Relaxed structures from a DFT study of gaseous CrF4; name: chromium tetrafluoride

They can include metastable forms and fragments. An ion may have rearranged or come apart. Learned potentials proposed many of the starting structures.

The neutral form of CrF4 (1 Cr and 4 F atoms, triplet), relaxed in ωB97X-D3(BJ):
5
pbc="F F F"
Cr 0.001 -0.001 0
F 0.317 -1.563 -0.59
F -1.661 0.159 0.319
F 0.463 1.151 -1.162
F 0.88 0.254 1.433

The cation of CrF4 (1 Cr and 4 F atoms, charge +1, doublet), relaxed in ωB97X-D3(BJ):
5
pbc="F F F"
Cr 0 0 0
F 0.537 -1.355 -0.735
F -1.612 -0.051 0.244
F 0.425 1.223 -0.992
F 0.651 0.183 1.484

The anion of CrF4 (1 Cr and 4 F atoms, charge -1, quartet), relaxed in ωB97X-D3(BJ):
5
pbc="F F F"
Cr 0.066 0.098 -0.01
F 0.6 -1.535 -0.531
F -1.594 0.087 0.678
F -0.179 0.959 -1.633
F 1.106 0.391 1.497
